Relaxed surfaces of TiCa4N4 (P-1)

Miller indices refer to the conventional cell with roughly a = 6.0 Å, b = 6.0 Å, c = 9.0 Å, alpha = 71.6°, beta = 79.5°, gamma = 68.3°. A slab's termination, or an adsorbate's site, needn't be the most stable one. Unless it was free, the lattice is the bulk crystal's, which may come from another functional.

A (10-1) slab (24 Ca, 24 N and 6 Ti atoms), relaxed in r2SCAN:
54
Lattice="6.0085 0 0 -0.9545 10.4756 0 0 0 27.6197" pbc="T T F"
Ca 1.386 8.531 7.687
Ca 2.436 3.773 7.808
N 2.229 6.175 7.774
N 1.451 0.332 8.116
Ca 5.819 1.964 8.236
Ca 4.124 7.156 8.642
N 3.143 9.459 8.93
N 3.767 2.402 9.145
Ti 2.979 0.591 9.18
N 0.753 4.041 9.392
Ti 1.436 5.94 9.447
N 0.241 7.466 9.762
Ca -0.662 9.728 9.979
Ca 4.561 4.229 10.401
N 3.035 6.239 10.597
N 2.298 0.36 10.983
Ca 2.306 8.595 11.006
Ca 1.764 2.711 11.16
Ca 4.936 7.047 11.956
Ca 4.387 1.157 12.153
N 4.393 9.382 12.209
N 3.67 3.515 12.508
Ca 2.256 5.52 12.737
Ca 0.378 10.473 13.11
N 0.411 2.294 13.26
N 0.01 5.605 13.52
Ti 5.246 3.826 13.611
Ti 3.712 9.173 14.008
N 2.94 7.394 14.1
N 3.494 0.229 14.359
Ca 2.572 2.526 14.51
Ca 0.694 7.479 14.883
N -0.72 9.485 15.111
N 4.565 3.617 15.41
Ca 5.526 1.366 15.467
Ca 4.023 5.952 15.663
Ca 1.185 10.288 16.46
N 1.607 2.163 16.637
Ca 0.643 4.404 16.614
N -0.085 6.761 17.023
Ca 4.398 8.771 17.219
Ca 3.612 3.271 17.641
N 2.709 5.533 17.858
Ti 1.514 7.059 18.173
N 2.197 8.959 18.228
Ti 0.926 1.933 18.44
N 0.137 0.122 18.475
N -0.193 3.54 18.69
Ca 4.835 5.843 18.978
Ca 4.094 0.559 19.384
N 2.453 2.191 19.504
N 0.721 6.824 19.846
Ca 0.514 9.226 19.812
Ca 1.564 4.468 19.933

A (1-12) slab (40 Ca, 40 N and 10 Ti atoms), relaxed in r2SCAN with the first 20 atoms held:
90
Lattice="9.9338 0 0 2.7227 11.4929 0 0 0 26.9062" pbc="T T F"
N 3.559 7.492 11.983
N 6.787 8.714 12.452
Ca 5.045 2.302 13.19
Ti 7.302 4.443 13.16
N 2.733 11.402 13.183
Ca 2.939 5.043 13.34
N 7.473 2.533 13.41
Ca 10.001 2.462 13.439
N 5.389 4.741 13.431
Ca 9.922 6.821 13.383
Ca 5.369 7.125 13.524
N 9.902 9.205 13.476
N 7.818 11.414 13.496
Ca 5.29 11.484 13.468
Ca 2.419 8.903 13.566
Ca 7.523 0.152 13.716
N 2.624 2.544 13.723
Ti 7.989 9.504 13.747
N 8.504 5.232 14.454
N 1.798 6.454 14.923
Ca 4.982 6.71 8.157
Ti 7.224 8.878 8.308
Ca 2.575 4.409 8.449
Ca 10.101 6.721 8.444
N 3.288 2.154 8.512
N 9.957 4.467 8.496
Ca 7.509 4.606 8.492
N 7.513 7.092 8.504
Ca 2.974 9.206 8.477
N 5.36 9.158 8.474
Ca 9.934 11.426 8.513
N 7.122 2.161 8.594
Ca 9.662 2.237 8.582
Ca 2.627 0.058 8.708
N 5.107 4.515 8.718
N 2.64 6.998 8.755
Ti 5.117 2.613 8.939
N 8.359 9.925 9.383
N 11.869 10.815 9.802
Ti 2.337 6.681 10.689
Ca 10.01 4.554 10.79
N 5.079 2.279 10.854
N 10.348 7.037 10.923
Ca 7.911 7.15 10.904
N 10.039 2.104 10.991
Ca 2.6 2.414 11.002
Ca 7.515 2.358 10.978
N 2.492 4.825 10.99
Ca 5.054 4.792 11.021
Ca 4.999 9.062 10.978
Ca 10.29 9.358 11.034
N 4.964 11.432 11.024
Ca 7.4 11.281 11.143
Ti 0.314 0.237 11.253
N 7.611 4.834 11.292
N 7.68 9.112 15.614
Ti 2.321 2.216 15.653
Ca 7.891 2.665 15.763
Ca 0.035 0.039 15.904
Ca 5.053 0.095 15.928
N 2.53 0.35 15.915
N 10.327 2.514 15.882
Ca 5.001 4.588 15.872
Ca 10.292 4.884 15.929
N 2.865 9.121 15.916
Ca 10.237 9.154 15.885
Ca 7.38 6.796 16.002
N 4.943 6.909 15.983
N 7.489 0.174 16.052
Ca 5.281 9.392 16.116
Ti 3.02 7.266 16.217
N 3.422 3.132 17.104
N 6.932 4.021 17.524
Ti 10.174 11.333 17.967
Ca 9.942 2.396 18.199
N 2.718 6.949 18.151
N 10.184 9.432 18.189
Ca 2.906 0.216 18.324
N 5.447 0.292 18.312
N 9.28 0.299 18.394
Ca 5.357 2.521 18.393
Ca 2.383 4.74 18.429
N 9.931 4.788 18.432
N 7.778 6.854 18.402
Ca 7.782 9.341 18.414
N 5.334 9.479 18.41
Ca 5.19 7.225 18.462
Ca 2.782 9.538 18.457
Ti 8.067 5.068 18.598
Ca 10.309 7.236 18.749
